Relaxed structures: Pnma MoO3(100) on Pm-3m KMgH3(110)

3 cells of MoO3(100) on 2 of KMgH3(110), with [001] along [001]; the film is strained by +1.8% and +1.6% in the plane and −1.4% along its normal. The learned potential PET-MAD placed the film on the substrate, for up to three pairs of terminations. DFT then relaxed up to 6 Å on each side of the interface, with the rest of the substrate held and the rest of the film rigid, and the same atoms of each slab alone.

The interface (42 H, 14 K, 14 Mg, 18 Mo and 54 O atoms), relaxed in r2SCAN+rVV10:
142
Lattice="3.9735 0 0 0 11.2388 0 0 0 53.76" pbc="T T F"
H 1.985 4.112 7.116
H 1.985 9.732 7.116
K 3.972 5.52 8.139
K 3.972 11.139 8.139
H 3.97 2.632 8.464
Mg 1.986 2.913 8.478
H 3.97 8.252 8.464
Mg 1.986 8.532 8.478
H 1.984 1.316 9.655
H 1.984 6.936 9.655
H 1.984 4.159 9.892
H 1.984 9.778 9.892
H 3.972 0.005 11.169
K 3.972 2.779 11.19
Mg 1.986 5.608 11.151
H 3.972 5.625 11.169
K 3.972 8.399 11.19
Mg 1.986 11.227 11.151
H 1.987 1.405 12.571
H 1.987 4.215 12.571
H 1.987 7.024 12.571
H 1.987 9.834 12.571
K 0 0 13.976
H 0 2.81 13.976
Mg 1.987 2.81 13.976
K 0 5.619 13.976
H 0 8.429 13.976
Mg 1.987 8.429 13.976
H 1.987 1.405 15.38
H 1.987 4.215 15.38
H 1.987 7.024 15.38
H 1.987 9.834 15.38
H 0 0 16.785
Mg 1.987 0 16.785
K 0 2.81 16.785
H 0 5.619 16.785
Mg 1.987 5.619 16.785
K 0 8.429 16.785
H 1.987 1.405 18.19
H 1.987 4.215 18.19
H 1.987 7.024 18.19
H 1.987 9.834 18.19
K 0 0 19.595
H 0 2.81 19.595
Mg 1.987 2.81 19.595
K 0 5.619 19.595
H 0 8.429 19.595
Mg 1.987 8.429 19.595
H 1.987 7.032 20.937
H 1.987 1.418 20.989
H 1.987 9.829 21.006
H 1.988 4.229 21.101
Mg 1.988 5.803 22.344
H 0 0.006 22.382
K 0.004 2.72 22.382
Mg 1.987 0.003 22.462
H 0.002 5.534 22.46
K 0.001 8.496 22.48
H 1.986 1.502 23.734
H 1.991 7.046 23.746
H 1.986 9.852 23.836
H 2.375 4.322 24.045
H 1.617 4.358 24.073
H 3.967 2.864 24.992
H 3.973 8.476 25.103
Mg 1.991 8.419 25.249
K 3.971 11.088 25.406
Mg 1.998 2.451 25.482
K 3.903 5.571 26.38
O 1.967 0.929 26.626
O 1.943 3.876 26.797
O 1.952 7.217 26.778
H 2.006 9.938 26.792
Mo 2.02 11.149 28.138
O 3.95 11.109 28.199
Mo 1.778 7.483 28.543
O 3.951 7.471 28.549
Mo 1.728 3.681 28.582
O 3.934 3.725 28.575
O 1.955 1.907 29.007
O 1.961 5.577 29.015
O 1.954 9.31 28.976
O 2.082 11.217 30.645
O 2.06 3.736 30.701
O 2.064 7.474 30.674
O 0.107 1.854 31.038
O 0.125 5.606 31.048
O 0.105 9.346 31.037
Mo 2.352 1.812 31.21
Mo 2.373 5.604 31.222
Mo 2.351 9.387 31.209
O 2.128 1.862 32.871
O 2.128 5.608 32.871
O 2.128 9.354 32.871
O 0.141 3.736 33.451
O 0.141 7.482 33.451
O 0.141 11.229 33.451
Mo 0.34 -0.001 35.114
Mo 0.34 3.746 35.114
Mo 0.34 7.492 35.114
O 2.065 0.045 35.314
O 2.065 3.791 35.314
O 2.065 7.537 35.314
O 0.029 1.89 35.616
O 0.029 5.636 35.616
O 0.029 9.382 35.616
O 3.97 0.012 37.41
O 3.97 3.759 37.41
O 3.97 7.505 37.41
O 1.931 1.863 37.718
O 1.931 5.609 37.718
O 1.931 9.355 37.718
Mo 3.656 1.892 37.913
Mo 3.656 5.639 37.913
Mo 3.656 9.385 37.913
O 3.852 1.897 39.578
O 3.852 5.643 39.578
O 3.852 9.389 39.578
O 1.867 0.028 40.166
O 1.867 3.775 40.166
O 1.867 7.521 40.166
Mo 1.67 0.028 41.828
Mo 1.67 3.774 41.828
Mo 1.67 7.521 41.828
O 3.919 0.026 42.026
O 3.919 3.772 42.026
O 3.919 7.518 42.026
O 1.975 1.899 42.327
O 1.975 5.645 42.327
O 1.975 9.391 42.327
O 2.012 0.026 44.126
O 2.012 3.772 44.126
O 2.012 7.518 44.126
O 0.077 1.897 44.455
O 0.077 5.643 44.455
O 0.077 9.39 44.455
Mo 2.32 1.895 44.638
Mo 2.32 5.641 44.638
Mo 2.32 9.388 44.638
O 2.108 1.899 46.29
O 2.108 5.645 46.29
O 2.108 9.392 46.29

The strained slab of Pnma MoO3(100) alone (18 Mo and 54 O atoms), relaxed in r2SCAN+rVV10:
72
Lattice="3.9735 0 0 0 11.2388 0 0 0 33.6" pbc="T T F"
O 1.975 0.351 7.103
O 1.975 4.096 7.103
O 1.976 7.843 7.103
Mo 1.768 0.35 8.756
Mo 1.768 4.096 8.756
Mo 1.768 7.842 8.756
O 0.039 0.351 8.944
O 0.039 4.098 8.944
O 0.039 7.844 8.944
O 2.077 2.225 9.26
O 2.077 5.971 9.26
O 2.077 9.717 9.26
O 2.138 0.349 11.051
O 2.138 4.095 11.051
O 2.138 7.841 11.051
O 0.199 2.222 11.36
O 0.199 5.969 11.361
O 0.199 9.715 11.36
Mo 2.448 2.221 11.551
Mo 2.449 5.968 11.551
Mo 2.449 9.714 11.55
O 2.241 2.223 13.209
O 2.241 5.969 13.209
O 2.241 9.715 13.209
O 0.255 0.351 13.789
O 0.255 4.097 13.789
O 0.255 7.843 13.789
Mo 0.454 0.36 15.453
Mo 0.454 4.106 15.453
Mo 0.454 7.853 15.453
O 2.178 0.406 15.652
O 2.178 4.152 15.652
O 2.178 7.898 15.652
O 0.142 2.25 15.954
O 0.142 5.997 15.954
O 0.142 9.743 15.954
O 0.109 0.373 17.748
O 0.109 4.119 17.748
O 0.109 7.866 17.748
O 2.044 2.224 18.056
O 2.044 5.97 18.056
O 2.044 9.716 18.056
Mo 3.769 2.253 18.251
Mo 3.769 5.999 18.251
Mo 3.769 9.746 18.251
O 3.965 2.257 19.916
O 3.965 6.004 19.916
O 3.965 9.75 19.916
O 1.98 0.389 20.504
O 1.98 4.135 20.504
O 1.98 7.882 20.504
Mo 1.783 0.389 22.166
Mo 1.783 4.135 22.166
Mo 1.783 7.881 22.166
O 0.058 0.386 22.364
O 0.058 4.133 22.364
O 0.058 7.879 22.364
O 2.088 2.259 22.665
O 2.088 6.006 22.665
O 2.088 9.752 22.665
O 2.125 0.386 24.464
O 2.125 4.133 24.464
O 2.125 7.879 24.464
O 0.19 2.258 24.793
O 0.19 6.004 24.793
O 0.19 9.75 24.793
Mo 2.433 2.256 24.976
Mo 2.433 6.002 24.976
Mo 2.433 9.748 24.976
O 2.221 2.26 26.628
O 2.221 6.006 26.628
O 2.221 9.752 26.628
